Relaxed surfaces of Cu7Ge2 (P21/m)

Miller indices refer to the conventional cell with roughly a = 4.5 Å, b = 4.2 Å, c = 12.0 Å, beta = 100.7°. A slab's termination, or an adsorbate's site, needn't be the most stable one. Unless it was free, the lattice is the bulk crystal's, which may come from another functional.

A (010) slab (28 Cu and 8 Ge atoms), relaxed in r2SCAN:
36
Lattice="4.5017 0 0 2.2279 11.7358 0 0 0 20.4028" pbc="T T F"
Ge 3.025 1.3 6.956
Ge 5.253 7.806 6.977
Cu 0.753 0.012 7.076
Cu 0.75 2.603 7.077
Cu 3.022 3.912 7.092
Cu 5.248 5.234 7.107
Cu 3.008 6.518 7.105
Cu 2.978 9.113 7.081
Cu 5.246 10.429 7.061
Ge 1.471 3.948 9.11
Ge 3.697 10.42 9.1
Cu 3.755 0.021 9.162
Cu 1.538 1.309 9.173
Cu 3.768 2.563 9.173
Cu 3.708 5.223 9.161
Cu 1.48 6.564 9.18
Cu 3.752 7.799 9.176
Cu 5.978 9.101 9.166
Cu 0.751 2.635 11.237
Cu 2.977 3.937 11.227
Cu 5.25 5.171 11.223
Cu 3.022 6.513 11.242
Cu 2.962 9.173 11.23
Cu 5.192 10.426 11.23
Cu 2.974 11.714 11.241
Ge 3.032 1.316 11.302
Ge 5.259 7.788 11.293
Cu 1.484 1.306 13.342
Cu 3.752 2.623 13.322
Cu 3.721 5.218 13.298
Cu 1.482 6.501 13.296
Cu 3.707 7.824 13.31
Cu 5.98 9.133 13.326
Cu 5.977 11.723 13.326
Ge 1.476 3.93 13.426
Ge 3.704 10.435 13.447

A (010) slab with H added as an adsorbate (56 Cu, 16 Ge and 1 H atoms), relaxed in r2SCAN with the first 36 atoms held:
73
Lattice="9.0034 0 0 2.2279 11.7358 0 0 0 20.4028" pbc="T T F"
Ge 3.025 1.3 5.706
Ge 7.527 1.3 5.706
Ge 5.253 7.806 5.727
Ge 9.755 7.806 5.727
Cu 0.753 0.012 5.826
Cu 5.254 0.012 5.826
Cu 0.75 2.603 5.827
Cu 5.251 2.603 5.827
Cu 3.022 3.912 5.842
Cu 7.524 3.912 5.842
Cu 2.978 9.113 5.831
Cu 7.479 9.113 5.831
Cu 5.246 10.429 5.811
Cu 9.748 10.429 5.811
Cu 5.248 5.234 5.857
Cu 9.75 5.234 5.857
Cu 3.008 6.518 5.855
Cu 7.51 6.518 5.855
Cu 3.755 0.021 7.912
Cu 8.257 0.021 7.912
Cu 1.538 1.309 7.923
Cu 6.039 1.309 7.923
Cu 3.768 2.563 7.923
Cu 8.269 2.563 7.923
Ge 1.471 3.948 7.86
Ge 5.972 3.948 7.86
Cu 3.708 5.223 7.911
Cu 8.209 5.223 7.911
Cu 1.48 6.564 7.93
Cu 5.982 6.564 7.93
Cu 3.752 7.799 7.926
Cu 8.254 7.799 7.926
Cu 5.978 9.101 7.916
Cu 10.48 9.101 7.916
Ge 3.697 10.42 7.85
Ge 8.199 10.42 7.85
Ge 3.028 1.33 10.042
Ge 7.528 1.314 10.036
Cu 0.744 2.635 9.975
Cu 5.252 2.634 9.981
Cu 7.476 3.948 9.974
Cu 2.978 3.96 9.999
Cu 5.233 5.176 9.99
Cu 9.762 5.187 9.998
Cu 3.019 6.514 9.957
Cu 7.517 6.513 9.984
Cu 2.966 9.15 9.996
Cu 7.458 9.16 9.978
Cu 5.193 10.436 9.969
Cu 9.686 10.424 9.964
Cu 2.967 11.699 9.982
Cu 7.47 11.71 9.983
Ge 5.234 7.78 10.062
Ge 9.771 7.774 10.062
Cu 6.023 6.504 12.05
Cu 1.466 1.284 12.082
Cu 5.968 1.313 12.085
Cu 3.74 2.639 12.072
Cu 8.233 2.614 12.059
Cu 3.718 5.227 12.108
Cu 8.237 5.213 12.054
Cu 1.49 6.501 12.107
Cu 3.707 7.85 12.12
Cu 8.219 7.822 12.065
Cu 5.985 9.132 12.074
Cu 10.448 9.172 12.063
Cu 5.964 11.723 12.064
Cu 10.461 11.727 12.067
Ge 1.442 3.868 12.165
Ge 5.973 3.928 12.172
Ge 3.699 10.436 12.192
Ge 8.187 10.455 12.191
H 3.003 6.56 12.958

A (010) slab with H added as an adsorbate (56 Cu, 16 Ge and 1 H atoms), relaxed in r2SCAN with the first 36 atoms held:
73
Lattice="9.0034 0 0 2.2279 11.7358 0 0 0 20.4028" pbc="T T F"
Ge 3.025 1.3 5.706
Ge 7.527 1.3 5.706
Ge 5.253 7.806 5.727
Ge 9.755 7.806 5.727
Cu 0.753 0.012 5.826
Cu 5.254 0.012 5.826
Cu 0.75 2.603 5.827
Cu 5.251 2.603 5.827
Cu 3.022 3.912 5.842
Cu 7.524 3.912 5.842
Cu 2.978 9.113 5.831
Cu 7.479 9.113 5.831
Cu 5.246 10.429 5.811
Cu 9.748 10.429 5.811
Cu 5.248 5.234 5.857
Cu 9.75 5.234 5.857
Cu 3.008 6.518 5.855
Cu 7.51 6.518 5.855
Cu 3.755 0.021 7.912
Cu 8.257 0.021 7.912
Cu 1.538 1.309 7.923
Cu 6.039 1.309 7.923
Cu 3.768 2.563 7.923
Cu 8.269 2.563 7.923
Ge 1.471 3.948 7.86
Ge 5.972 3.948 7.86
Cu 3.708 5.223 7.911
Cu 8.209 5.223 7.911
Cu 1.48 6.564 7.93
Cu 5.982 6.564 7.93
Cu 3.752 7.799 7.926
Cu 8.254 7.799 7.926
Cu 5.978 9.101 7.916
Cu 10.48 9.101 7.916
Ge 3.697 10.42 7.85
Ge 8.199 10.42 7.85
Ge 3.034 1.316 10.041
Ge 7.534 1.305 10.044
Cu 5.255 2.632 9.984
Cu 0.748 2.654 9.984
Cu 2.974 3.933 9.968
Cu 7.483 3.937 9.97
Cu 5.249 5.168 9.967
Cu 9.759 5.202 10.004
Cu 3.012 6.509 9.985
Cu 7.504 6.514 9.988
Ge 9.75 7.789 10.02
Cu 2.958 9.174 9.994
Cu 7.435 9.163 9.977
Cu 5.193 10.438 9.965
Cu 9.698 10.389 10.01
Cu 2.972 11.727 9.977
Cu 7.489 11.706 9.984
Ge 5.205 7.781 10.072
Cu 3.732 5.183 12.029
Cu 8.204 5.212 12.045
Cu 8.172 7.82 12.038
Cu 1.485 1.319 12.09
Cu 5.99 1.296 12.093
Cu 3.757 2.615 12.067
Cu 8.25 2.613 12.065
Cu 1.459 6.485 12.1
Cu 5.972 6.495 12.052
Cu 3.692 7.809 12.125
Cu 5.956 9.135 12.08
Cu 5.987 11.724 12.071
Cu 10.485 11.703 12.074
Ge 1.466 3.916 12.181
Ge 5.982 3.91 12.176
Cu 10.481 9.124 12.155
Ge 8.194 10.437 12.197
Ge 3.724 10.483 12.177
H 2.176 7.742 12.972

A (010) slab with H added as an adsorbate (56 Cu, 16 Ge and 1 H atoms), relaxed in r2SCAN with the first 36 atoms held:
73
Lattice="9.0034 0 0 2.2279 11.7358 0 0 0 20.4028" pbc="T T F"
Ge 3.025 1.3 5.706
Ge 7.527 1.3 5.706
Ge 5.253 7.806 5.727
Ge 9.755 7.806 5.727
Cu 0.753 0.012 5.826
Cu 5.254 0.012 5.826
Cu 0.75 2.603 5.827
Cu 5.251 2.603 5.827
Cu 3.022 3.912 5.842
Cu 7.524 3.912 5.842
Cu 2.978 9.113 5.831
Cu 7.479 9.113 5.831
Cu 5.246 10.429 5.811
Cu 9.748 10.429 5.811
Cu 5.248 5.234 5.857
Cu 9.75 5.234 5.857
Cu 3.008 6.518 5.855
Cu 7.51 6.518 5.855
Cu 3.755 0.021 7.912
Cu 8.257 0.021 7.912
Cu 1.538 1.309 7.923
Cu 6.039 1.309 7.923
Cu 3.768 2.563 7.923
Cu 8.269 2.563 7.923
Ge 1.471 3.948 7.86
Ge 5.972 3.948 7.86
Cu 3.708 5.223 7.911
Cu 8.209 5.223 7.911
Cu 1.48 6.564 7.93
Cu 5.982 6.564 7.93
Cu 3.752 7.799 7.926
Cu 8.254 7.799 7.926
Cu 5.978 9.101 7.916
Cu 10.48 9.101 7.916
Ge 3.697 10.42 7.85
Ge 8.199 10.42 7.85
Ge 3.029 1.305 10.045
Ge 7.529 1.313 10.039
Cu 0.747 2.638 9.982
Cu 5.248 2.644 9.985
Cu 2.974 3.936 9.968
Cu 7.476 3.935 9.965
Cu 5.251 5.189 10.001
Cu 9.748 5.175 9.97
Cu 3.031 6.524 10.012
Cu 7.5 6.519 10.009
Ge 5.256 7.787 9.971
Ge 9.749 7.785 10.028
Cu 2.975 9.147 10.011
Cu 7.438 9.165 10.011
Cu 5.193 10.399 10.013
Cu 9.688 10.41 9.98
Cu 2.969 11.704 9.973
Cu 7.474 11.714 9.984
Cu 3.698 5.178 12.046
Cu 8.22 5.217 12.039
Cu 1.495 6.5 12.041
Cu 1.464 1.315 12.085
Cu 5.97 1.298 12.088
Cu 3.742 2.604 12.063
Cu 8.234 2.627 12.063
Cu 5.976 6.509 12.094
Cu 3.736 7.812 12.124
Cu 8.256 7.815 12.054
Cu 10.507 9.125 12.08
Cu 5.967 11.698 12.079
Cu 10.457 11.723 12.064
Ge 1.458 3.915 12.174
Ge 5.974 3.92 12.173
Cu 5.988 9.108 12.161
Ge 8.202 10.429 12.198
Ge 3.674 10.483 12.187
H 5.257 7.769 12.993

A (010) slab with S added as an adsorbate (56 Cu, 16 Ge and 1 S atoms), relaxed in r2SCAN with the first 36 atoms held:
73
Lattice="9.0034 0 0 2.2279 11.7358 0 0 0 20.4028" pbc="T T F"
Ge 3.025 1.3 5.706
Ge 7.527 1.3 5.706
Ge 5.253 7.806 5.727
Ge 9.755 7.806 5.727
Cu 0.753 0.012 5.826
Cu 5.254 0.012 5.826
Cu 0.75 2.603 5.827
Cu 5.251 2.603 5.827
Cu 3.022 3.912 5.842
Cu 7.524 3.912 5.842
Cu 2.978 9.113 5.831
Cu 7.479 9.113 5.831
Cu 5.246 10.429 5.811
Cu 9.748 10.429 5.811
Cu 5.248 5.234 5.857
Cu 9.75 5.234 5.857
Cu 3.008 6.518 5.855
Cu 7.51 6.518 5.855
Cu 3.755 0.021 7.912
Cu 8.257 0.021 7.912
Cu 1.538 1.309 7.923
Cu 6.039 1.309 7.923
Cu 3.768 2.563 7.923
Cu 8.269 2.563 7.923
Ge 1.471 3.948 7.86
Ge 5.972 3.948 7.86
Cu 3.708 5.223 7.911
Cu 8.209 5.223 7.911
Cu 1.48 6.564 7.93
Cu 5.982 6.564 7.93
Cu 3.752 7.799 7.926
Cu 8.254 7.799 7.926
Cu 5.978 9.101 7.916
Cu 10.48 9.101 7.916
Ge 3.697 10.42 7.85
Ge 8.199 10.42 7.85
Ge 3.015 1.327 10.034
Ge 7.517 1.306 10.034
Cu 0.737 2.635 9.951
Cu 5.254 2.62 9.978
Cu 7.473 3.941 9.957
Cu 2.977 3.966 10.009
Cu 5.222 5.165 9.998
Cu 9.751 5.2 10.02
Cu 3.019 6.521 10.031
Cu 7.493 6.513 9.991
Ge 5.231 7.792 10.049
Cu 2.972 9.159 9.996
Cu 7.468 9.16 9.962
Cu 5.2 10.447 9.964
Cu 9.694 10.416 9.969
Cu 2.965 11.713 9.964
Cu 7.473 11.704 9.981
Ge 9.766 7.766 10.061
Cu 8.217 2.596 12.049
Cu 1.462 1.297 12.073
Cu 5.97 1.294 12.094
Cu 3.745 2.604 12.063
Ge 1.416 3.838 12.131
Cu 8.188 5.197 12.052
Cu 5.989 6.514 12.057
Cu 8.186 7.822 12.051
Cu 3.777 8.003 12.149
Cu 6.036 9.17 12.06
Cu 10.444 9.161 12.066
Cu 5.971 11.731 12.067
Cu 10.463 11.716 12.068
Ge 5.984 3.891 12.159
Cu 3.74 5.148 12.166
Cu 1.403 6.51 12.167
Ge 3.71 10.514 12.172
Ge 8.203 10.466 12.203
S 3.045 6.635 13.679

A (010) slab with S added as an adsorbate (56 Cu, 16 Ge and 1 S atoms), relaxed in r2SCAN with the first 36 atoms held:
73
Lattice="9.0034 0 0 2.2279 11.7358 0 0 0 20.4028" pbc="T T F"
Ge 3.025 1.3 5.706
Ge 7.527 1.3 5.706
Ge 5.253 7.806 5.727
Ge 9.755 7.806 5.727
Cu 0.753 0.012 5.826
Cu 5.254 0.012 5.826
Cu 0.75 2.603 5.827
Cu 5.251 2.603 5.827
Cu 3.022 3.912 5.842
Cu 7.524 3.912 5.842
Cu 2.978 9.113 5.831
Cu 7.479 9.113 5.831
Cu 5.246 10.429 5.811
Cu 9.748 10.429 5.811
Cu 5.248 5.234 5.857
Cu 9.75 5.234 5.857
Cu 3.008 6.518 5.855
Cu 7.51 6.518 5.855
Cu 3.755 0.021 7.912
Cu 8.257 0.021 7.912
Cu 1.538 1.309 7.923
Cu 6.039 1.309 7.923
Cu 3.768 2.563 7.923
Cu 8.269 2.563 7.923
Ge 1.471 3.948 7.86
Ge 5.972 3.948 7.86
Cu 3.708 5.223 7.911
Cu 8.209 5.223 7.911
Cu 1.48 6.564 7.93
Cu 5.982 6.564 7.93
Cu 3.752 7.799 7.926
Cu 8.254 7.799 7.926
Cu 5.978 9.101 7.916
Cu 10.48 9.101 7.916
Ge 3.697 10.42 7.85
Ge 8.199 10.42 7.85
Ge 3.015 1.317 10.045
Ge 7.515 1.298 10.03
Cu 0.734 2.637 9.967
Cu 5.24 2.626 9.981
Cu 2.965 3.938 9.978
Cu 7.462 3.93 9.957
Cu 5.231 5.17 9.977
Cu 9.739 5.188 10.002
Cu 2.99 6.514 10.005
Cu 7.511 6.519 9.994
Ge 9.758 7.783 10.023
Cu 2.961 9.172 10.035
Cu 7.448 9.152 9.987
Cu 5.207 10.438 9.959
Cu 9.707 10.372 10.031
Cu 2.97 11.723 9.962
Cu 7.491 11.703 9.97
Ge 5.189 7.781 10.081
Cu 3.721 5.181 12.04
Cu 8.144 5.163 12.042
Cu 5.999 6.487 12.046
Cu 3.772 0.013 12.065
Cu 8.262 0.013 12.063
Cu 1.484 1.331 12.089
Cu 5.981 1.314 12.094
Cu 3.745 2.625 12.08
Cu 8.231 2.599 12.056
Cu 1.365 6.341 12.114
Cu 8.184 7.81 12.053
Cu 5.99 9.151 12.083
Ge 1.436 3.845 12.164
Ge 5.957 3.892 12.181
Cu 3.786 7.792 12.17
Cu 10.438 9.228 12.221
Ge 3.754 10.543 12.153
Ge 8.181 10.483 12.192
S 2.139 7.672 13.664

A (010) slab with S added as an adsorbate (56 Cu, 16 Ge and 1 S atoms), relaxed in r2SCAN with the first 36 atoms held:
73
Lattice="9.0034 0 0 2.2279 11.7358 0 0 0 20.4028" pbc="T T F"
Ge 3.025 1.3 5.706
Ge 7.527 1.3 5.706
Ge 5.253 7.806 5.727
Ge 9.755 7.806 5.727
Cu 0.753 0.012 5.826
Cu 5.254 0.012 5.826
Cu 0.75 2.603 5.827
Cu 5.251 2.603 5.827
Cu 3.022 3.912 5.842
Cu 7.524 3.912 5.842
Cu 2.978 9.113 5.831
Cu 7.479 9.113 5.831
Cu 5.246 10.429 5.811
Cu 9.748 10.429 5.811
Cu 5.248 5.234 5.857
Cu 9.75 5.234 5.857
Cu 3.008 6.518 5.855
Cu 7.51 6.518 5.855
Cu 3.755 0.021 7.912
Cu 8.257 0.021 7.912
Cu 1.538 1.309 7.923
Cu 6.039 1.309 7.923
Cu 3.768 2.563 7.923
Cu 8.269 2.563 7.923
Ge 1.471 3.948 7.86
Ge 5.972 3.948 7.86
Cu 3.708 5.223 7.911
Cu 8.209 5.223 7.911
Cu 1.48 6.564 7.93
Cu 5.982 6.564 7.93
Cu 3.752 7.799 7.926
Cu 8.254 7.799 7.926
Cu 5.978 9.101 7.916
Cu 10.48 9.101 7.916
Ge 3.697 10.42 7.85
Ge 8.199 10.42 7.85
Ge 3.018 1.31 10.04
Ge 7.52 1.318 10.037
Cu 0.749 2.649 9.98
Cu 5.243 2.632 9.97
Cu 7.477 3.928 9.962
Cu 2.979 3.955 9.979
Cu 5.256 5.181 10.007
Cu 9.751 5.177 9.956
Cu 3.024 6.54 10.019
Cu 7.501 6.51 10.008
Ge 5.255 7.777 10.033
Ge 9.724 7.795 10.039
Cu 2.967 9.135 10.043
Cu 7.426 9.167 10.031
Cu 5.193 10.389 10.032
Cu 9.69 10.422 9.963
Cu 2.971 11.716 9.956
Cu 7.471 11.713 9.977
Cu 8.258 5.17 12.026
Cu 1.457 6.502 12.029
Cu 3.74 0.006 12.075
Cu 8.231 0.006 12.053
Cu 1.471 1.343 12.08
Cu 5.971 1.291 12.087
Cu 3.744 2.621 12.067
Cu 8.246 2.611 12.069
Cu 3.698 5.193 12.063
Cu 6.033 6.377 12.119
Cu 8.221 7.806 12.079
Cu 10.461 9.146 12.083
Ge 5.983 3.839 12.157
Ge 1.476 3.92 12.186
Cu 3.665 7.824 12.188
Cu 6.003 9.193 12.231
Ge 3.658 10.533 12.17
Ge 8.218 10.458 12.19
S 5.292 7.681 13.716
